Relaxed structures from a DFT study of SiClOC(CH3)(CHC(CH3)(O)) adsorbed on Si-terminated PtSi(011) (axes b < a < c)

They can include metastable forms and reference structures, such as a clean host or a free molecule. Learned potentials proposed many of the starting structures, and made any amorphous part.

A slab (C5ClH7O2Pt48Si49), relaxed in rev-vdW-DF2 with the first 48 atoms held:
112
Lattice="13.2958 0 0 -5.9615 11.8844 0 0 0 25" pbc="T T F"
Si 6.135 1.099 6
Si 12.101 1.52 6
Si 1.321 4.07 6
Si 7.286 4.491 6
Si -3.494 7.041 6
Si 2.472 7.462 6
Si 4.988 10.012 6
Si -2.342 10.433 6
Pt 3.877 0.831 6.859
Pt 8.06 2.352 6.859
Pt -0.938 3.802 6.859
Pt 3.245 5.323 6.859
Pt 7.544 6.773 6.859
Pt -1.569 8.294 6.859
Pt 2.729 9.744 6.859
Pt 6.912 11.265 6.859
Pt 10.164 0.376 7.21
Pt 1.167 1.826 7.21
Pt 5.35 3.347 7.21
Pt 9.648 4.797 7.21
Pt 0.535 6.318 7.21
Pt 4.834 7.768 7.21
Pt -4.279 9.289 7.21
Pt 0.019 10.739 7.21
Si 7.906 0.108 8.069
Si 10.422 2.658 8.069
Si 3.091 3.079 8.069
Si 5.607 5.629 8.069
Si -1.723 6.051 8.069
Si 0.793 8.601 8.069
Si 6.758 9.022 8.069
Si -4.021 11.572 8.069
Si 4.608 0.151 9.099
Si 7.124 2.701 9.099
Si -0.206 3.122 9.099
Si 2.31 5.672 9.099
Si 8.275 6.093 9.099
Si -2.505 8.643 9.099
Si 3.461 9.065 9.099
Si 5.977 11.615 9.099
Pt 0.567 0.984 9.958
Pt 4.866 2.433 9.958
Pt 9.049 3.955 9.958
Pt 0.051 5.405 9.958
Pt 4.234 6.926 9.958
Pt 8.533 8.376 9.958
Pt -0.58 9.897 9.958
Pt 3.719 11.347 9.958
Pt 6.949 0.492 10.267
Pt 11.178 1.961 10.276
Pt 2.138 3.447 10.268
Pt 6.361 4.938 10.256
Pt -2.683 6.41 10.273
Pt 1.544 7.899 10.263
Pt 5.803 9.384 10.257
Pt -3.274 10.878 10.265
Si 1.722 10.21 11.037
Si 2.831 1.299 11.12
Si 8.941 1.664 11.132
Si -1.957 4.269 11.12
Si 4.13 4.611 11.121
Si 6.512 7.24 11.117
Si -0.693 7.57 11.111
Si 7.79 10.548 11.127
Si -0.465 1.222 12.28
Si 5.479 1.629 12.274
Si 8.05 4.166 12.291
Si 0.722 4.628 12.286
Si 3.245 7.14 12.282
Si 9.193 7.576 12.288
Si -1.641 10.103 12.291
Si 4.391 10.577 12.298
Pt 1.531 2.425 13.036
Pt 5.702 3.941 13.01
Pt 5.21 8.373 13.04
Pt 0.361 11.274 12.95
Pt 10.483 0.99 13.089
Pt 10.018 5.375 13.057
Pt 0.908 6.923 13.087
Pt 2.452 9.336 13.113
Pt -3.936 9.883 13.064
Pt 3.552 0.408 13.199
Pt 7.735 1.875 13.249
Pt -1.196 3.405 13.216
Pt 3.018 4.867 13.209
Pt 7.242 6.353 13.193
Pt -1.787 7.819 13.211
Pt 6.675 10.827 13.208
Si 0.216 9.073 14.077
Si 2.56 11.61 14.112
Si 1.277 0.184 14.184
Si 3.792 2.705 14.169
Si 9.909 3.197 14.208
Si -0.974 5.682 14.178
Si 4.967 6.103 14.168
Si 7.457 8.646 14.167
Si 8.214 2.392 15.557
O 0.24 9.289 15.728
H -2.122 10.483 16.128
C 2.361 11.614 16.071
O 8.721 1.082 16.445
C 0.002 10.491 16.374
H 4.346 10.808 16.426
H 3.025 9.604 16.493
C 0.916 11.472 16.496
Cl 7.085 3.606 16.788
C 3.309 10.636 16.751
C -1.378 10.564 16.94
H 6.523 0.46 17.051
H -1.546 11.504 17.48
H -1.552 9.716 17.621
H 3.249 10.756 17.843

A slab (C5ClH7O2Pt48Si49), relaxed in rev-vdW-DF2 with the first 48 atoms held:
112
Lattice="13.2958 0 0 -5.9615 11.8844 0 0 0 25" pbc="T T F"
Si 6.135 1.099 6
Si 12.101 1.52 6
Si 1.321 4.07 6
Si 7.286 4.491 6
Si -3.494 7.041 6
Si 2.472 7.462 6
Si 4.988 10.012 6
Si -2.342 10.433 6
Pt 3.877 0.831 6.859
Pt 8.06 2.352 6.859
Pt -0.938 3.802 6.859
Pt 3.245 5.323 6.859
Pt 7.544 6.773 6.859
Pt -1.569 8.294 6.859
Pt 2.729 9.744 6.859
Pt 6.912 11.265 6.859
Pt 10.164 0.376 7.21
Pt 1.167 1.826 7.21
Pt 5.35 3.347 7.21
Pt 9.648 4.797 7.21
Pt 0.535 6.318 7.21
Pt 4.834 7.768 7.21
Pt -4.279 9.289 7.21
Pt 0.019 10.739 7.21
Si 7.906 0.108 8.069
Si 10.422 2.658 8.069
Si 3.091 3.079 8.069
Si 5.607 5.629 8.069
Si -1.723 6.051 8.069
Si 0.793 8.601 8.069
Si 6.758 9.022 8.069
Si -4.021 11.572 8.069
Si 4.608 0.151 9.099
Si 7.124 2.701 9.099
Si -0.206 3.122 9.099
Si 2.31 5.672 9.099
Si 8.275 6.093 9.099
Si -2.505 8.643 9.099
Si 3.461 9.065 9.099
Si 5.977 11.615 9.099
Pt 0.567 0.984 9.958
Pt 4.866 2.433 9.958
Pt 9.049 3.955 9.958
Pt 0.051 5.405 9.958
Pt 4.234 6.926 9.958
Pt 8.533 8.376 9.958
Pt -0.58 9.897 9.958
Pt 3.719 11.347 9.958
Pt 6.951 0.469 10.264
Pt 11.178 1.97 10.266
Pt 2.129 3.438 10.268
Pt 6.371 4.942 10.276
Pt -2.677 6.414 10.255
Pt 1.544 7.909 10.257
Pt 5.798 9.394 10.256
Pt -3.271 10.875 10.281
Si 2.834 1.293 11.112
Si 8.947 1.63 11.121
Si -1.964 4.272 11.119
Si 4.113 4.625 11.06
Si 6.539 7.255 11.11
Si -0.687 7.579 11.118
Si 1.691 10.21 11.122
Si 7.788 10.56 11.127
Si -0.415 1.237 12.293
Si 5.519 1.595 12.292
Si 8.042 4.144 12.271
Si 0.712 4.614 12.287
Si 3.24 7.191 12.283
Si 9.171 7.571 12.292
Si -1.597 10.118 12.289
Si 4.387 10.562 12.272
Pt 10.541 0.983 13.04
Pt 5.665 3.901 13.001
Pt 10.025 5.369 13
Pt 0.918 6.923 13.044
Pt 5.261 8.38 13.021
Pt 1.558 2.431 13.099
Pt -3.937 9.855 13.078
Pt 0.389 11.319 13.054
Pt 3.543 0.404 13.201
Pt 7.82 1.88 13.2
Pt -1.227 3.396 13.207
Pt 3.03 4.893 13.154
Pt 7.262 6.268 13.238
Pt -1.804 7.828 13.195
Pt 2.441 9.344 13.199
Pt 6.683 10.864 13.223
Si 3.796 2.705 14.127
Si 4.967 6.152 14.06
Si 1.279 0.185 14.189
Si 9.782 3.123 14.156
Si -1.002 5.687 14.17
Si 7.442 8.781 14.244
Si 0.145 9.061 14.162
Si 2.673 11.631 14.181
Si 7.536 6.812 15.551
O 4.12 2.594 15.777
H 6.821 2.808 15.922
H 3.241 4.897 15.989
C 4.907 6.247 16.043
C 4.31 4.891 16.238
H 3.019 7.306 16.204
H 4.455 8.358 16.239
C 4.884 3.666 16.267
O 6.254 6.396 16.523
C 4.054 7.389 16.571
C 6.233 3.261 16.739
Cl 9.175 6.428 16.732
H 6.781 4.11 17.162
H 6.118 2.486 17.516
H 4.042 7.362 17.672

A slab (C5ClH7O2Pt48Si49), relaxed in rev-vdW-DF2 with the first 48 atoms held:
112
Lattice="13.2958 0 0 -5.9615 11.8844 0 0 0 25" pbc="T T F"
Si 6.135 1.099 6
Si 12.101 1.52 6
Si 1.321 4.07 6
Si 7.286 4.491 6
Si -3.494 7.041 6
Si 2.472 7.462 6
Si 4.988 10.012 6
Si -2.342 10.433 6
Pt 3.877 0.831 6.859
Pt 8.06 2.352 6.859
Pt -0.938 3.802 6.859
Pt 3.245 5.323 6.859
Pt 7.544 6.773 6.859
Pt -1.569 8.294 6.859
Pt 2.729 9.744 6.859
Pt 6.912 11.265 6.859
Pt 10.164 0.376 7.21
Pt 1.167 1.826 7.21
Pt 5.35 3.347 7.21
Pt 9.648 4.797 7.21
Pt 0.535 6.318 7.21
Pt 4.834 7.768 7.21
Pt -4.279 9.289 7.21
Pt 0.019 10.739 7.21
Si 7.906 0.108 8.069
Si 10.422 2.658 8.069
Si 3.091 3.079 8.069
Si 5.607 5.629 8.069
Si -1.723 6.051 8.069
Si 0.793 8.601 8.069
Si 6.758 9.022 8.069
Si -4.021 11.572 8.069
Si 4.608 0.151 9.099
Si 7.124 2.701 9.099
Si -0.206 3.122 9.099
Si 2.31 5.672 9.099
Si 8.275 6.093 9.099
Si -2.505 8.643 9.099
Si 3.461 9.065 9.099
Si 5.977 11.615 9.099
Pt 0.567 0.984 9.958
Pt 4.866 2.433 9.958
Pt 9.049 3.955 9.958
Pt 0.051 5.405 9.958
Pt 4.234 6.926 9.958
Pt 8.533 8.376 9.958
Pt -0.58 9.897 9.958
Pt 3.719 11.347 9.958
Pt 6.95 0.452 10.261
Pt 11.194 1.969 10.264
Pt 2.127 3.438 10.258
Pt -2.678 6.413 10.269
Pt 1.549 7.909 10.261
Pt 5.803 9.376 10.261
Pt -3.271 10.884 10.258
Pt 6.343 4.931 10.351
Si 8.94 1.656 11.049
Si 2.834 1.297 11.101
Si -1.959 4.274 11.117
Si 4.089 4.641 11.091
Si -0.687 7.588 11.123
Si 1.706 10.197 11.123
Si 7.794 10.549 11.123
Si 6.504 7.245 11.157
Si 5.509 1.645 12.246
Si -0.44 1.22 12.286
Si 8.044 4.215 12.254
Si 0.717 4.654 12.277
Si 3.241 7.187 12.301
Si 9.198 7.588 12.297
Si -1.583 10.119 12.297
Si 4.399 10.55 12.299
Pt 10.53 0.982 13.012
Pt 1.509 2.453 13.012
Pt 10.016 5.374 13.049
Pt 0.923 6.961 13.037
Pt -3.905 9.907 13.039
Pt 5.214 8.376 13.065
Pt 0.384 11.31 13.062
Pt 3.565 0.429 13.185
Pt 7.809 1.865 13.196
Pt -1.219 3.419 13.21
Pt 3.031 4.878 13.184
Pt 7.261 6.379 13.242
Pt -1.808 7.826 13.204
Pt 6.693 10.823 13.207
Pt 2.436 9.39 13.252
Pt 5.818 3.946 13.353
Si 3.722 2.713 14.065
Si 9.82 3.104 14.115
Si 2.691 11.696 14.139
Si 1.294 0.174 14.203
Si -0.967 5.701 14.15
Si 4.942 6.138 14.248
Si 7.496 8.678 14.175
Si 0.131 9.08 14.174
Si 6.827 2.694 15.188
O 2.809 11.85 15.802
C 9.415 3.092 16.038
O 7.986 3.094 16.284
H 9.488 5.243 16.319
H 5.158 10.708 16.316
C 9.845 0.528 16.469
Cl 5.417 1.868 16.491
C 10.093 1.855 16.575
H 11.049 4.422 16.588
C 9.961 4.339 16.727
H 10.999 2.082 17.144
C 4.746 11.369 17.099
H 5.577 11.808 17.663
H 9.748 4.279 17.806
H 4.144 10.736 17.769

A slab (C5ClH7O2Pt48Si49), relaxed in rev-vdW-DF2 with the first 48 atoms held:
112
Lattice="13.2958 0 0 -5.9615 11.8844 0 0 0 25" pbc="T T F"
Si 6.135 1.099 6
Si 12.101 1.52 6
Si 1.321 4.07 6
Si 7.286 4.491 6
Si -3.494 7.041 6
Si 2.472 7.462 6
Si 4.988 10.012 6
Si -2.342 10.433 6
Pt 3.877 0.831 6.859
Pt 8.06 2.352 6.859
Pt -0.938 3.802 6.859
Pt 3.245 5.323 6.859
Pt 7.544 6.773 6.859
Pt -1.569 8.294 6.859
Pt 2.729 9.744 6.859
Pt 6.912 11.265 6.859
Pt 10.164 0.376 7.21
Pt 1.167 1.826 7.21
Pt 5.35 3.347 7.21
Pt 9.648 4.797 7.21
Pt 0.535 6.318 7.21
Pt 4.834 7.768 7.21
Pt -4.279 9.289 7.21
Pt 0.019 10.739 7.21
Si 7.906 0.108 8.069
Si 10.422 2.658 8.069
Si 3.091 3.079 8.069
Si 5.607 5.629 8.069
Si -1.723 6.051 8.069
Si 0.793 8.601 8.069
Si 6.758 9.022 8.069
Si -4.021 11.572 8.069
Si 4.608 0.151 9.099
Si 7.124 2.701 9.099
Si -0.206 3.122 9.099
Si 2.31 5.672 9.099
Si 8.275 6.093 9.099
Si -2.505 8.643 9.099
Si 3.461 9.065 9.099
Si 5.977 11.615 9.099
Pt 0.567 0.984 9.958
Pt 4.866 2.433 9.958
Pt 9.049 3.955 9.958
Pt 0.051 5.405 9.958
Pt 4.234 6.926 9.958
Pt 8.533 8.376 9.958
Pt -0.58 9.897 9.958
Pt 3.719 11.347 9.958
Pt 6.937 0.466 10.275
Pt 11.167 1.965 10.253
Pt 2.133 3.439 10.259
Pt 6.355 4.937 10.261
Pt -2.682 6.411 10.252
Pt 1.566 7.904 10.255
Pt 5.802 9.386 10.263
Pt -3.275 10.885 10.263
Si -0.688 7.599 11.032
Si 2.845 1.299 11.127
Si 8.925 1.643 11.133
Si -1.932 4.256 11.117
Si 4.125 4.603 11.123
Si 6.497 7.244 11.125
Si 1.702 10.216 11.117
Si 7.787 10.557 11.116
Si -0.452 1.223 12.283
Si 5.537 1.625 12.306
Si 8.002 4.193 12.274
Si 0.71 4.592 12.303
Si 3.222 7.163 12.286
Si 9.144 7.584 12.27
Si -1.602 10.16 12.28
Si 4.366 10.571 12.288
Pt 10.51 1.005 13.03
Pt 1.545 2.41 13.037
Pt 5.704 3.946 13.05
Pt 9.998 5.375 12.956
Pt 0.87 6.913 12.984
Pt 5.183 8.38 13.048
Pt -3.923 9.893 13.035
Pt -1.826 7.861 13.078
Pt 0.366 11.294 13.121
Pt 3.572 0.428 13.219
Pt 7.823 1.905 13.25
Pt 3.008 4.873 13.199
Pt 7.21 6.371 13.21
Pt 2.425 9.345 13.206
Pt 6.662 10.816 13.19
Pt -1.203 3.401 13.325
Si -1.065 5.764 14.079
Si 0.154 8.997 14.108
Si 2.686 11.632 14.146
Si 1.279 0.143 14.159
Si 3.809 2.727 14.175
Si 9.687 3.235 14.231
Si 4.936 6.118 14.186
Si 7.454 8.668 14.175
Si 11.564 3.222 15.669
O -0.072 8.754 15.755
C -1.121 5.864 16.036
H 10.016 6.173 16.071
H -2.325 7.678 16.139
H 2.602 8.5 16.143
C 0.623 7.733 16.413
C 0.159 6.471 16.535
C -2.367 6.634 16.479
O -1.221 4.511 16.573
Cl 11.87 1.585 16.871
C 1.93 8.193 16.967
H 0.808 5.771 17.068
H 2.423 7.402 17.545
H -2.414 6.622 17.579
H 1.784 9.076 17.607

A slab (C5ClH7O2Pt48Si49), relaxed in rev-vdW-DF2 with the first 48 atoms held:
112
Lattice="13.2958 0 0 -5.9615 11.8844 0 0 0 25" pbc="T T F"
Si 6.135 1.099 6
Si 12.101 1.52 6
Si 1.321 4.07 6
Si 7.286 4.491 6
Si -3.494 7.041 6
Si 2.472 7.462 6
Si 4.988 10.012 6
Si -2.342 10.433 6
Pt 3.877 0.831 6.859
Pt 8.06 2.352 6.859
Pt -0.938 3.802 6.859
Pt 3.245 5.323 6.859
Pt 7.544 6.773 6.859
Pt -1.569 8.294 6.859
Pt 2.729 9.744 6.859
Pt 6.912 11.265 6.859
Pt 10.164 0.376 7.21
Pt 1.167 1.826 7.21
Pt 5.35 3.347 7.21
Pt 9.648 4.797 7.21
Pt 0.535 6.318 7.21
Pt 4.834 7.768 7.21
Pt -4.279 9.289 7.21
Pt 0.019 10.739 7.21
Si 7.906 0.108 8.069
Si 10.422 2.658 8.069
Si 3.091 3.079 8.069
Si 5.607 5.629 8.069
Si -1.723 6.051 8.069
Si 0.793 8.601 8.069
Si 6.758 9.022 8.069
Si -4.021 11.572 8.069
Si 4.608 0.151 9.099
Si 7.124 2.701 9.099
Si -0.206 3.122 9.099
Si 2.31 5.672 9.099
Si 8.275 6.093 9.099
Si -2.505 8.643 9.099
Si 3.461 9.065 9.099
Si 5.977 11.615 9.099
Pt 0.567 0.984 9.958
Pt 4.866 2.433 9.958
Pt 9.049 3.955 9.958
Pt 0.051 5.405 9.958
Pt 4.234 6.926 9.958
Pt 8.533 8.376 9.958
Pt -0.58 9.897 9.958
Pt 3.719 11.347 9.958
Pt 11.169 1.947 10.24
Pt 6.954 0.476 10.276
Pt 2.15 3.435 10.261
Pt 6.358 4.93 10.252
Pt 1.529 7.913 10.265
Pt 5.811 9.391 10.274
Pt -3.263 10.872 10.264
Pt -2.689 6.411 10.358
Si -1.924 4.252 11.009
Si 2.856 1.288 11.124
Si 8.942 1.633 11.131
Si 4.136 4.609 11.127
Si 6.502 7.234 11.095
Si 1.706 10.214 11.12
Si 7.801 10.566 11.112
Si -0.709 7.616 11.21
Si 0.783 4.592 12.232
Si 9.232 7.582 12.205
Si -0.405 1.211 12.274
Si 5.555 1.64 12.297
Si 8.048 4.194 12.301
Si 3.253 7.16 12.285
Si -1.545 10.118 12.313
Si 4.378 10.569 12.299
Pt 10.544 0.99 13.044
Pt 1.574 2.423 13.041
Pt 0.913 6.913 13.035
Pt 5.222 8.381 13.041
Pt -3.865 9.858 13.031
Pt -1.227 3.399 13.081
Pt 5.74 3.945 13.057
Pt 0.423 11.35 13.052
Pt 3.596 0.405 13.201
Pt 3.048 4.872 13.22
Pt 10.01 5.43 13.235
Pt 7.257 6.373 13.176
Pt 2.441 9.326 13.203
Pt 6.703 10.837 13.199
Pt 7.88 1.927 13.258
Pt -1.789 7.864 13.519
Si 7.479 8.688 14.013
Si -0.812 5.579 14.066
Si 1.323 0.183 14.191
Si 3.831 2.7 14.178
Si 9.855 3.127 14.159
Si 4.978 6.114 14.192
Si 0.201 9.131 14.208
Si 2.696 11.625 14.198
Si -3.032 6.752 15.264
O 10.033 3.212 15.828
H 11.263 0.826 16.049
C -0.942 5.298 16.011
C 11.297 2.943 16.338
C -0.981 3.834 16.353
H 1.176 5.549 16.431
O -2.174 5.945 16.423
H 0.235 7.062 16.498
Cl 8.789 7.558 16.498
C 0.213 5.988 16.732
H -0.04 3.446 16.752
C 11.419 1.553 16.866
H 12.403 1.374 17.319
H 10.634 1.369 17.616
H 0.088 5.866 17.82
